Relaxed structures from a DFT study of these cases:
- an O vacancy with added S near the interface of amorphous Al2O3 on amorphous InGaZnO4
- an O vacancy near the interface of amorphous Al2O3 on amorphous InGaZnO4

They can include metastable forms and reference structures, such as a clean host or a free molecule. Learned potentials proposed many of the starting structures, and made any amorphous part.

A periodic cell (Al52Ga20In20O157SZn20, charge +3, net moment 1 μB), relaxed in r2SCAN:
270
Lattice="11 0 0 0 11 0 0 0 25.6374" pbc="T T T"
Ga 8.347 3.75 0.086
O 0.231 9.905 0.202
In 2.638 3.993 0.476
Zn 3.434 0.557 0.705
Zn 6.378 10.546 0.871
In 9.355 9.028 0.994
O 3.962 5.529 1.103
In 3.524 7.619 1.111
O 1.398 7.74 1.12
O 5.756 3.107 1.194
Ga 5.714 5.018 1.203
O 9.057 5.187 1.213
In 0.032 6.132 1.194
S 6.232 8.062 1.43
Zn 0.146 2.864 1.618
O 9.182 2.991 1.605
O 0.221 0.938 1.677
O 2.985 2.231 1.665
O 3.272 9.838 1.665
Zn 1.385 9.69 1.824
O 1.034 4.468 2.163
O 5.629 0.202 2.492
O 9.654 7.478 2.494
O 8.715 10.445 2.463
Ga 5.834 2.027 2.626
O 6.375 5.442 2.9
Ga 10.263 0.223 3.077
Zn 8.452 5.839 3.071
O 4.234 7.635 3.143
Ga 2.833 2.031 3.489
O 0.354 9.701 3.489
Zn 8.91 2.858 3.565
In 4.178 9.865 3.598
O 7.308 1.913 3.66
O 1.033 6.681 3.67
O 4.62 2.634 3.917
Ga 1.318 4.843 3.993
Ga 10.713 7.946 3.955
Zn 5.002 4.662 4.114
O 2.822 0.367 4.208
In 7.331 10.82 4.166
O 9.39 4.532 4.293
Zn 2.822 7.068 4.349
O 1.574 2.99 4.384
In 6.015 7.32 4.359
O 10.101 1.416 4.461
O 3.193 5.145 4.58
O 5.916 9.363 4.625
O 7.914 6.816 4.991
O 2.886 8.805 5.136
Zn 1.511 10.173 5.052
O 8.741 10.028 5.499
Ga 5.592 2.384 5.618
O 6.202 4.134 5.574
Zn 0.105 2.97 5.718
O 10.626 8.095 5.751
O 6.541 0.889 5.912
O 0.844 4.937 5.915
In 8.321 4.901 6.03
O 4.991 6.764 6.136
In 9.718 0.566 6.464
In 2.739 4.093 6.468
O 4.025 2.331 6.626
In 8.659 8.201 6.613
Zn 0.271 6.55 6.778
O 0.787 10.765 6.753
In 3.862 8.293 6.946
O 9.612 2.678 6.963
Zn 2.635 0.928 7.142
O 1.419 2.577 7.259
O 4.097 10.392 7.308
Zn 5.646 5.389 7.418
O 9.393 6.274 7.415
O 1.718 7.7 7.619
In 6.316 10.79 7.639
O 7.398 4.435 7.846
O 7.008 8.779 7.78
Ga 0.788 9.309 7.929
O 8.395 0.412 8.114
O 3.984 4.509 8.084
In 8.035 2.535 8.523
O 6.021 1.866 8.622
Ga 4.356 2.699 8.602
O 10.086 9.035 8.638
In 0.195 3.071 8.889
O 3.283 1.16 9.129
Zn 8.505 5.508 9.075
O 4.169 8.313 9.05
Ga 3.843 10.211 9.224
O 5.931 6.123 9.281
O 1.925 9.771 9.369
O 10.902 1.113 9.548
Zn 2.26 7.615 9.585
O 9.371 3.763 9.701
In 6.299 8.155 9.665
O 5.677 10.368 9.774
In 9.328 10.876 9.947
Zn 1.606 0.528 10.129
O 1.61 3.904 10.151
O 8.322 7.069 10.249
Ga 9.99 7.9 10.176
Ga 4.703 5.279 10.336
O 4.511 3.417 10.416
O 0.507 6.941 10.389
Zn 6.058 1.21 10.53
O 8.007 1.427 10.566
O 3.216 6.405 10.771
Ga 2.878 3.02 11.259
O 9.765 9.378 11.324
O 2.16 1.41 11.705
In 1.311 5.445 11.655
In 9.065 2.731 11.766
O 3.416 9.354 11.803
O 5.47 5.915 12.009
Zn 7.546 6.305 11.989
Ga 4.268 7.514 11.964
O 5.933 8.481 11.96
O 5.203 1.215 12.228
O 10.776 3.788 12.336
O 8.234 4.575 12.427
Zn 5.01 10.319 12.422
O 2.83 4.249 12.603
O 10.15 1.089 12.751
Ga 0.97 1.208 13.067
Ga 9.817 8.954 13.132
O 8.336 7.751 13.238
Ga 2.318 9.095 13.296
Zn 4.391 4.909 13.435
O 0.57 8.279 13.404
O 3.278 7.331 13.478
O 0.529 5.643 13.625
Ga 5.952 2.036 13.651
O 7.823 2.185 13.691
Ga 6.73 8.447 13.779
O 1.573 10.722 13.9
O 5.927 3.845 13.97
Al 7.779 4.08 14.079
O 6.28 10.201 14.054
Al 0.066 4.047 14.194
O 0.996 2.542 14.277
O 9.529 9.94 14.641
Al 0.658 7.013 14.659
In 9.329 1.06 14.79
O 9.423 3.793 14.891
O 7.497 5.6 15.046
O 3.195 9.241 15.062
O 5.765 7.619 15.225
O 5.349 1.469 15.343
O 4.168 5.706 15.33
Al 3.69 7.516 15.3
Al 2.023 10.432 15.631
O 2.017 6.785 15.709
O 10.246 7.247 15.66
Al 6.201 10.943 15.654
O 3.103 3.413 15.796
Al 5.86 5.717 15.832
Al 1.444 2.533 16.044
O 0.703 4.29 16.014
Al 2.501 5.065 16.058
Al 8.676 6.506 16.065
Al 9.875 8.988 16.146
O 7.834 0.347 16.21
O 2.282 1.011 16.266
O 0.554 9.652 16.333
Al 4.628 2.777 16.379
O 8.207 8.253 16.366
O 10.565 1.885 16.451
Al 9.793 3.554 16.699
O 5.774 4.113 16.752
O 5.573 9.771 16.801
Al 6.539 8.228 16.933
O 8.949 5.153 17.218
O 8.084 2.829 17.27
O 3.998 7.673 17.285
O 6.669 6.392 17.386
Al 7.283 4.352 17.638
O 2.784 10.184 17.668
Al 7.911 1.167 17.77
O 2.548 5.217 17.829
Al 4.232 9.317 17.84
O 4.323 1.955 17.896
O 1.573 2.588 18.025
Al 1.05 9.584 18.037
Al 2.671 1.07 18.1
Al 2.779 6.874 18.325
O 10.197 9.088 18.428
O 10.358 3.514 18.487
O 1.416 7.954 18.548
Al 10.924 1.788 18.611
Al 1.216 4.299 18.647
O 6.499 0.571 18.661
O 9.356 0.814 18.715
O 6.753 8.506 18.722
O 0.905 0.196 18.8
O 0.174 5.732 18.936
Al 9.492 5.045 19.204
Al 7.242 6.801 19.156
Al 10.735 7.439 19.232
O 8.983 6.842 19.311
Al 5.118 1.546 19.444
O 7.472 4.76 19.356
O 4.58 9.375 19.638
Al 9.516 10.286 19.577
Al 6.409 9.994 19.771
O 3.374 0.912 19.859
O 3.529 6.723 19.927
O 1.993 4.215 20.33
O 0.495 1.913 20.416
O 6.011 6.428 20.41
O 5.937 2.866 20.464
O 8.033 10.191 20.455
Al 0.998 0.189 20.679
Al 4.882 7.796 20.718
Al 6.199 4.674 20.815
O 2.116 9.752 20.85
O 5.616 0.383 20.9
O 9.77 4.684 20.928
Al 3.772 10.513 20.919
O 0.139 7.507 20.954
O 10.482 10.331 21.009
Al 3.007 5.483 21.072
Al 1.34 2.995 21.453
O 6.236 8.823 21.467
Al 6.635 1.719 21.712
Al 0.096 5.78 21.731
Al 1.681 8.155 21.742
O 4.439 4.653 21.804
O 3.664 8.15 22.023
O 1.845 6.288 22.113
Al 7.663 9.632 22.077
O 8.251 2.383 22.227
Al 8.907 4.208 22.408
O 7.165 4.845 22.389
O 0.986 0.452 22.501
O 2.707 2.43 22.507
O 0.507 3.995 22.597
O 3.836 10.922 22.726
Al 10.628 10.226 22.807
Al 4.172 3.291 22.916
O 9.112 9.087 22.927
O 7.179 0.173 23.004
O 9.886 5.992 23.002
O 5.527 2.106 23.118
Al 2.438 0.825 23.296
O 0.766 8.826 23.255
Al 5.389 0.089 23.612
Al 8.469 1.404 23.735
Al 9.429 7.49 23.683
Al 4.168 8.155 23.667
Al 6.656 5.79 23.796
O 9.954 0.495 24.115
O 5.314 6.88 24.134
O 7.756 7.141 24.118
O 5.417 9.368 24.12
O 9.369 3.764 24.161
Al 0.149 3.964 24.288
O 4.169 3.457 24.681
O 2.861 8.204 24.799
Al 6.571 8.227 24.819
O 2.095 0.524 24.957
O 7.505 2.134 25.05
Al 1.041 8.425 25.007
Al 5.707 2.494 25.095
O 1.075 5.149 25.21
O 10.305 7.617 25.232
O 5.192 0.743 25.309
O 0.545 2.568 25.297
O 6.746 4.768 25.259
Al 0.349 0.741 25.432
O 7.675 9.538 25.496

A periodic cell (Al52Ga20In20O157SZn20, charge +3, net moment 1 μB), relaxed in r2SCAN:
270
Lattice="11 0 0 0 11 0 0 0 25.6374" pbc="T T T"
In 3.164 6.65 0.098
O 7.76 9.694 0.213
Ga 8.303 3.733 0.325
O 0.329 9.966 0.321
In 2.483 3.578 0.584
Zn 6.933 0.326 0.723
Zn 3.605 0.434 0.708
O 1.443 7.643 0.907
O 9.066 5.269 1.08
In 0.005 6.124 1.201
S 5.335 7.489 1.248
In 9.467 9.106 1.185
O 5.836 3.136 1.288
Ga 5.625 5.075 1.333
O 3.724 5.095 1.352
O 8.929 2.622 1.677
Zn 10.806 2.917 1.738
O 0.36 1.055 1.792
O 3.144 2.014 1.769
Zn 1.652 9.39 1.829
O 3.417 9.899 1.782
O 0.916 4.392 2.165
O 5.944 0.254 2.406
O 9.733 7.466 2.543
Ga 5.938 2.057 2.714
O 8.953 10.5 2.675
O 4.782 7.608 2.848
O 6.51 5.394 3.011
Zn 8.555 5.671 2.981
Ga 10.55 0.234 3.211
O 1.208 6.681 3.485
O 0.567 9.627 3.458
In 4.479 9.947 3.532
Ga 2.979 1.933 3.576
Zn 8.944 2.761 3.64
Ga 1.454 4.837 3.925
Zn 3.092 7.043 3.878
O 7.269 1.994 3.973
O 4.715 2.639 3.981
Ga 10.864 7.884 3.958
Zn 5.146 4.637 4.241
O 9.475 4.47 4.279
In 7.593 10.854 4.322
O 1.759 2.996 4.374
O 3.09 0.341 4.457
O 3.324 5.198 4.494
In 6.301 7.281 4.451
O 6.199 9.325 4.487
O 10.235 1.406 4.59
O 3.23 8.65 4.894
Zn 1.781 9.959 5.005
O 8.171 6.825 5.105
Ga 5.811 2.325 5.608
Zn 0.205 2.917 5.639
O 6.347 4.107 5.682
O 10.846 8.052 5.734
O 8.96 10.075 5.716
O 0.944 4.916 5.81
O 6.612 0.762 6.017
In 8.497 4.897 6.064
O 5.196 6.699 6.126
In 2.847 4.053 6.365
O 4.175 2.325 6.579
In 8.896 8.202 6.72
O 1.045 10.668 6.668
In 9.991 0.531 6.771
Zn 0.456 6.496 6.761
Zn 2.842 0.854 6.9
In 3.99 8.191 6.865
O 9.739 2.692 7.031
O 1.541 2.544 7.163
O 4.218 10.281 7.242
Zn 5.767 5.309 7.444
O 9.619 6.213 7.458
O 1.919 7.645 7.548
O 7.14 8.722 7.816
In 6.485 10.735 7.755
O 7.551 4.472 7.89
Ga 0.958 9.243 7.861
O 4.035 4.497 8.041
O 8.497 0.415 8.311
In 8.078 2.548 8.528
Ga 4.389 2.675 8.525
O 10.242 8.913 8.461
O 6.069 1.879 8.607
In 0.279 3.064 8.76
O 3.363 1.109 9.024
O 4.269 8.257 9.016
Zn 8.684 5.509 9.096
Ga 3.916 10.163 9.13
O 0.008 0.994 9.15
O 5.991 6.058 9.328
O 2.022 9.714 9.348
Zn 2.352 7.595 9.55
In 6.356 8.101 9.649
O 9.503 3.762 9.709
O 5.698 10.363 9.819
Zn 1.685 0.552 9.949
O 1.64 3.881 10.099
Ga 10.056 7.933 10.052
O 8.398 7.071 10.238
In 9.453 0.183 10.264
Ga 4.731 5.239 10.339
O 4.519 3.376 10.394
O 0.562 6.954 10.35
Zn 6.003 1.289 10.514
O 7.928 1.619 10.607
O 3.231 6.357 10.76
Ga 2.885 2.992 11.222
O 9.787 9.383 11.223
O 2.176 1.362 11.617
In 1.342 5.422 11.579
In 9.026 2.958 11.702
O 3.408 9.31 11.819
O 5.432 5.887 12.044
Zn 7.519 6.356 11.959
Ga 4.248 7.479 11.975
O 5.92 8.444 11.971
O 10.209 1.117 12.186
O 5.196 1.199 12.241
Zn 5.016 10.301 12.322
O 10.877 3.661 12.363
O 8.158 4.65 12.471
O 2.784 4.176 12.617
Ga 0.924 1.158 12.92
Ga 9.782 8.939 13.007
O 8.3 7.79 13.229
O 0.511 8.249 13.348
Ga 2.272 9.078 13.272
Zn 4.368 4.843 13.425
O 0.407 5.567 13.509
O 3.209 7.307 13.465
Ga 5.971 1.977 13.667
O 7.861 2.166 13.692
Ga 6.676 8.456 13.781
O 1.466 10.695 13.855
O 5.895 3.781 13.998
Al 7.714 4.098 14.085
O 6.257 10.213 14.067
Al 10.997 3.972 14.18
O 0.62 2.276 14.341
O 9.505 10.059 14.453
Al 0.568 6.944 14.551
In 9.326 1.153 14.861
O 9.352 3.799 14.918
O 7.414 5.609 15.052
O 3.037 9.205 15.082
O 5.695 7.621 15.223
O 4.095 5.682 15.322
Al 3.574 7.485 15.283
O 5.343 1.469 15.38
O 10.145 7.261 15.523
O 1.901 6.72 15.632
Al 1.87 10.415 15.621
Al 6.185 10.943 15.673
O 3.024 3.361 15.762
Al 5.781 5.731 15.841
O 0.668 4.253 15.907
Al 9.768 9.02 15.894
Al 2.43 5.026 16.031
Al 8.6 6.526 16.041
Al 1.342 2.504 16.065
O 7.833 0.338 16.241
O 2.164 0.986 16.272
O 8.149 8.306 16.304
Al 4.566 2.767 16.392
O 0.356 9.696 16.365
O 10.469 1.923 16.581
Al 9.696 3.601 16.736
O 5.686 4.134 16.789
O 5.481 9.775 16.777
Al 6.475 8.251 16.907
O 8.898 5.205 17.215
O 3.869 7.662 17.247
O 8.009 2.868 17.278
O 6.627 6.417 17.373
Al 7.211 4.395 17.657
O 2.631 10.17 17.665
Al 7.853 1.2 17.794
O 2.416 5.225 17.802
Al 4.098 9.323 17.768
O 4.216 1.948 17.915
O 1.5 2.623 18.026
Al 2.565 1.066 18.117
Al 0.89 9.602 18.082
Al 2.658 6.879 18.312
O 10.298 3.599 18.51
O 1.303 7.955 18.547
O 6.414 0.604 18.626
Al 10.836 1.852 18.614
Al 1.154 4.319 18.728
O 6.694 8.532 18.68
O 10.185 9.162 18.706
O 0.806 0.253 18.817
O 9.266 0.908 18.802
O 0.137 5.764 19.126
Al 7.182 6.841 19.148
Al 9.424 5.09 19.276
O 8.918 6.875 19.319
Al 10.651 7.494 19.344
O 7.434 4.793 19.373
Al 5.027 1.569 19.473
O 4.473 9.405 19.549
Al 6.315 10.025 19.7
Al 9.471 10.409 19.702
O 3.237 0.903 19.901
O 3.432 6.743 19.902
O 0.436 2.018 20.41
O 1.976 4.24 20.37
O 5.922 6.454 20.354
O 7.941 10.212 20.434
O 5.889 2.897 20.476
Al 4.786 7.827 20.614
Al 0.982 0.308 20.666
Al 6.123 4.722 20.843
O 5.521 0.413 20.863
O 1.974 9.798 20.875
Al 3.698 10.466 20.943
O 9.659 4.769 21.018
Al 2.939 5.543 21.098
O 10.973 7.568 21.094
O 10.366 10.567 21.185
O 6.107 8.857 21.346
Al 1.323 3.025 21.5
Al 6.593 1.745 21.753
O 4.391 4.727 21.793
Al 0.004 5.819 21.797
Al 1.551 8.248 21.798
O 3.63 8.314 21.928
Al 7.464 9.704 22.014
O 1.772 6.382 22.131
O 8.203 2.485 22.253
O 1.08 0.681 22.479
O 2.733 2.536 22.519
Al 8.778 4.291 22.478
O 7.067 4.973 22.45
O 0.486 4.055 22.634
O 3.837 10.95 22.768
O 7.073 0.236 22.922
Al 10.758 10.577 22.895
Al 4.166 3.405 22.955
O 5.533 2.261 23.136
O 9.787 5.909 23.174
O 8.444 8.896 23.229
Al 2.522 0.96 23.341
O 0.582 9.037 23.254
Al 5.388 0.146 23.641
Al 4.208 8.233 23.568
Al 8.668 1.772 23.838
Al 6.407 5.791 23.926
Al 9.187 7.351 23.878
O 4.859 6.632 24.026
O 5.545 9.343 24.059
O 10.018 0.621 24.184
O 9.337 3.571 24.227
Al 0.141 4.041 24.331
O 7.52 7.037 24.515
O 2.714 8.278 24.493
Al 7.113 8.754 24.578
O 4.071 3.484 24.723
O 2.158 0.644 24.996
Al 0.935 8.543 24.953
Al 5.705 2.675 25.116
O 7.489 2.006 25.159
O 6.587 4.553 25.205
O 1.202 5.205 25.202
O 10.227 7.737 25.238
O 5.209 0.852 25.27
O 0.589 2.669 25.4
Al 0.477 0.801 25.628

A periodic cell (Al52Ga20In20O157SZn20, charge +4), relaxed in r2SCAN:
270
Lattice="11 0 0 0 11 0 0 0 25.6374" pbc="T T T"
O 0.243 9.928 0.204
Ga 8.436 3.688 0.292
O 7.431 9.288 0.328
In 2.591 3.968 0.472
Zn 3.549 0.541 0.689
Zn 7.049 0.305 0.835
O 9.024 5.274 1.101
O 3.949 5.528 1.094
In 3.436 7.592 1.143
O 1.332 7.754 1.139
In 9.46 9.012 1.073
O 5.768 3.094 1.213
Ga 5.69 4.975 1.178
In 10.975 6.108 1.154
S 6.392 8.301 1.478
O 9.154 2.606 1.625
O 3.293 9.816 1.641
O 0.421 0.919 1.732
O 3.079 2.228 1.653
Zn 0.067 2.872 1.67
Zn 1.409 9.819 1.845
O 1.025 4.476 2.144
O 8.697 10.618 2.303
O 5.811 0.247 2.421
O 9.65 7.5 2.545
Ga 5.744 2.065 2.675
O 6.372 5.484 2.847
Zn 8.446 5.819 2.939
Ga 10.267 0.314 3.033
O 4.36 7.641 3.067
Ga 2.796 2.035 3.454
Zn 8.846 2.887 3.513
O 0.302 9.737 3.474
In 4.248 9.88 3.523
O 1.08 6.708 3.69
O 7.16 2.084 3.837
O 4.556 2.689 3.954
Ga 1.325 4.865 3.98
Ga 10.749 7.959 3.972
Zn 5.006 4.711 4.082
O 2.861 0.363 4.15
O 9.364 4.564 4.238
In 7.324 10.912 4.184
O 1.532 2.994 4.327
Zn 2.901 7.083 4.302
In 6.057 7.37 4.399
O 10.036 1.441 4.455
O 3.197 5.156 4.579
O 5.934 9.418 4.625
O 7.928 6.867 5.035
Zn 1.548 10.18 5.005
O 2.935 8.823 5.08
O 8.752 10.042 5.443
Ga 5.656 2.422 5.581
O 6.168 4.225 5.603
Zn 0.11 2.956 5.682
O 10.652 8.117 5.771
O 0.85 4.926 5.91
O 6.554 0.907 5.968
In 8.353 4.96 5.989
O 4.988 6.79 6.139
In 9.733 0.555 6.456
In 2.763 4.1 6.464
O 4.085 2.362 6.638
In 8.68 8.241 6.624
O 0.805 10.764 6.709
Zn 0.295 6.548 6.759
In 3.84 8.311 6.933
O 9.666 2.663 6.986
Zn 2.675 0.931 7.121
O 1.46 2.557 7.203
O 4.094 10.393 7.322
Zn 5.671 5.378 7.372
O 9.419 6.285 7.408
O 1.737 7.705 7.598
In 6.315 10.798 7.668
O 7.431 4.448 7.81
O 7.01 8.789 7.782
Ga 0.784 9.311 7.882
O 8.409 0.408 8.114
O 4.005 4.533 8.109
In 8.056 2.536 8.515
O 6.046 1.872 8.649
Ga 4.374 2.684 8.593
O 10.077 9.034 8.585
In 0.207 3.051 8.821
Zn 8.543 5.509 9.046
O 3.282 1.153 9.126
O 4.156 8.309 9.06
O 5.908 6.111 9.243
Ga 3.833 10.213 9.239
O 1.906 9.756 9.351
O 10.913 1.109 9.516
Zn 2.225 7.624 9.577
O 9.4 3.792 9.66
In 6.294 8.152 9.655
O 5.671 10.368 9.792
In 9.328 10.906 9.961
Zn 1.6 0.511 10.12
O 1.647 3.891 10.056
Ga 9.966 7.905 10.118
Ga 4.609 5.26 10.222
O 8.298 7.064 10.217
O 0.468 6.92 10.333
O 4.501 3.397 10.403
Zn 6.091 1.231 10.548
O 8.038 1.48 10.57
O 3.158 6.391 10.744
Ga 2.858 2.992 11.211
O 9.751 9.366 11.283
In 1.182 5.363 11.591
O 2.155 1.391 11.697
In 9.141 2.797 11.742
O 3.4 9.351 11.788
O 5.412 5.872 11.943
Ga 4.224 7.5 11.93
O 5.911 8.431 11.941
Zn 7.517 6.297 11.957
O 5.207 1.2 12.223
O 10.867 3.743 12.281
O 8.139 4.562 12.393
Zn 5.006 10.303 12.405
O 2.833 4.25 12.551
O 10.127 1.077 12.754
Ga 0.946 1.222 13.051
Ga 9.807 8.93 13.087
O 8.315 7.736 13.204
Ga 2.306 9.108 13.291
Zn 4.38 4.919 13.394
O 0.564 8.274 13.379
O 3.289 7.34 13.477
Ga 5.943 2.031 13.646
O 0.613 5.626 13.624
O 7.802 2.199 13.717
Ga 6.714 8.431 13.771
O 1.546 10.729 13.9
O 5.893 3.852 13.953
O 6.259 10.184 14.045
Al 0.069 4.027 14.098
Al 7.77 4.077 14.064
O 1.035 2.541 14.28
Al 0.673 7.004 14.633
O 9.499 9.925 14.583
In 9.297 1.046 14.769
O 9.436 3.831 14.843
O 7.477 5.587 15.042
O 3.157 9.235 15.067
O 5.756 7.614 15.225
O 5.34 1.467 15.338
O 4.153 5.696 15.311
Al 3.681 7.514 15.302
O 10.235 7.238 15.601
Al 1.984 10.428 15.635
Al 6.187 10.934 15.649
O 2.007 6.789 15.72
O 3.091 3.408 15.811
Al 5.842 5.714 15.835
O 0.684 4.274 16.031
Al 8.677 6.49 16.037
Al 1.435 2.526 16.052
Al 2.474 5.059 16.057
Al 9.854 8.975 16.06
O 7.827 0.323 16.205
O 2.267 0.999 16.283
O 10.553 1.884 16.39
Al 4.616 2.766 16.386
O 8.21 8.239 16.358
O 0.503 9.656 16.351
Al 9.827 3.572 16.658
O 5.771 4.102 16.743
O 5.559 9.765 16.801
Al 6.539 8.227 16.933
O 8.1 2.822 17.236
O 8.957 5.156 17.207
O 3.987 7.668 17.285
O 6.658 6.389 17.384
Al 7.293 4.337 17.617
O 2.755 10.165 17.682
Al 7.92 1.163 17.759
O 2.528 5.214 17.833
Al 4.216 9.313 17.844
O 4.315 1.94 17.902
O 1.556 2.57 18.046
Al 2.661 1.053 18.116
Al 1.011 9.574 18.059
Al 2.765 6.873 18.322
O 10.352 3.509 18.484
O 10.204 9.084 18.524
O 1.397 7.941 18.569
O 6.509 0.57 18.659
O 9.358 0.816 18.727
Al 10.923 1.787 18.67
Al 1.212 4.287 18.655
O 6.763 8.507 18.721
O 0.896 0.186 18.839
O 0.167 5.721 18.986
Al 7.23 6.795 19.146
Al 9.472 5.029 19.21
O 7.475 4.741 19.341
O 8.975 6.826 19.325
Al 10.716 7.439 19.256
Al 5.125 1.545 19.448
O 4.579 9.368 19.645
Al 9.514 10.299 19.623
Al 6.413 9.994 19.77
O 3.366 0.911 19.872
O 3.514 6.724 19.927
O 1.982 4.204 20.344
O 6.003 6.416 20.396
O 0.481 1.901 20.456
O 5.934 2.858 20.476
O 8.025 10.195 20.488
Al 1.003 0.172 20.718
Al 4.877 7.787 20.722
Al 6.193 4.661 20.804
O 5.609 0.383 20.895
O 9.744 4.691 20.947
O 2.133 9.742 20.891
Al 3.795 10.525 20.932
O 0.108 7.479 21
Al 2.997 5.482 21.067
O 10.476 10.328 21.066
Al 1.349 2.98 21.474
O 6.223 8.811 21.483
Al 6.622 1.701 21.752
O 4.43 4.675 21.808
Al 0.064 5.738 21.778
Al 1.68 8.155 21.773
O 3.657 8.091 22.047
O 1.811 6.27 22.112
Al 7.636 9.645 22.109
O 8.251 2.374 22.218
Al 8.882 4.173 22.412
O 7.166 4.843 22.378
O 1.007 0.445 22.539
O 2.721 2.43 22.517
O 0.467 3.962 22.609
O 3.882 10.925 22.75
Al 4.17 3.322 22.93
Al 10.622 10.231 22.86
O 7.144 0.17 23.034
O 9.068 9.072 22.999
O 5.585 2.232 23.147
O 9.847 5.91 23.088
Al 2.474 0.823 23.314
O 0.76 8.82 23.271
Al 5.411 0.022 23.689
Al 9.376 7.451 23.722
Al 4.143 8.093 23.69
Al 8.595 1.576 23.794
Al 6.645 5.709 23.821
O 9.978 0.508 24.157
O 9.319 3.529 24.188
O 5.282 6.798 24.204
O 7.712 7.092 24.191
O 5.411 9.295 24.151
Al 0.112 3.933 24.303
O 4.131 3.485 24.694
O 2.838 8.163 24.816
Al 6.462 8.105 24.866
O 2.147 0.527 24.979
Al 1.027 8.429 25.025
Al 5.719 2.566 25.068
O 7.522 1.927 25.21
O 6.719 4.575 25.205
O 1.035 5.152 25.179
O 10.276 7.656 25.234
O 5.227 0.792 25.296
O 0.585 2.583 25.342
Al 0.419 0.761 25.468
